Computed properties of Tl2AgTiF6 (Fm-3m)

This crystal was built from Rb2AgTiF6 (Fm-3m; itself a randomly generated crystal) by replacing Rb by Tl.

PBE: plane-wave DFT (Quantum ESPRESSO), gave the structure
SevenNet-l3i5: machine-learned potential, relaxed for itself
PBEsol: plane-wave DFT (VASP), relaxed for itself

Computing times, on virtual CPUs of a shared server
Method | k-points | One run
PBE (Quantum ESPRESSO) | 6×6×6 | 88 s on 6 CPUs
PBEsol (VASP) | 6×6×6 | not given
r2SCAN+rVV10 (VASP) | 6×6×6 | not given
SevenNet-l3i5 | n/a | under 1 s on 1 CPU
One run is the wall time to compute the 10-atom cell from scratch, at fixed geometry with those k-points, plus any analysis of its bands, orbitals and charges, which differs between methods.

A machine-learned potential finds that this structure, once disturbed, distorts and gains at least 9 meV per atom. The density of states is a broadened average over interpolated bands, and can be 20% or more from the value at the Fermi level itself. The orbitals' densities at the program's own Fermi level add up to more than the PBE density of states. Two such values in three are over 10% too low, and some by half. A review of the runs doubts the density of states, as the average over energy may be centred away from the program's own Fermi level.

data_Tl2AgTiF6
_symmetry_space_group_name_H-M 'Fm-3m'
_symmetry_Int_Tables_number 225
_cell_length_a 9.085
_cell_length_b 9.085
_cell_length_c 9.085
_cell_angle_alpha 90
_cell_angle_beta 90
_cell_angle_gamma 90
loop_
_atom_site_label
_atom_site_fract_x
_atom_site_fract_y
_atom_site_fract_z
F1 0 0 0.2104
Ti1 0 0 0
Tl1 0.25 0.25 0.25
Ag1 0 0 0.5

Property | Method and value
Formation energy (eV/atom) | PBE gives −2.266, SevenNet-l3i5 gives −2.301, PBEsol gives −2.211
Volume per atom (Å³) | PBE gives 18.74, SevenNet-l3i5 gives 20.70, PBEsol gives 16.82
Bulk modulus (GPa) | PBEsol gives 36
Density of states at E_F (states/eV per atom) | PBE gives 0.65, PBEsol gives 0.75
Shear modulus (GPa) | PBEsol gives 4
Highest phonon at Γ (cm⁻¹) | SevenNet-l3i5 gives 496

It has no band gap in PBE, and the states at the Fermi level are mainly Ti d.

At 0 K, PBE in the program GPAW finds it unstable, with imaginary vibration at the zone centre (down to 55i cm⁻¹).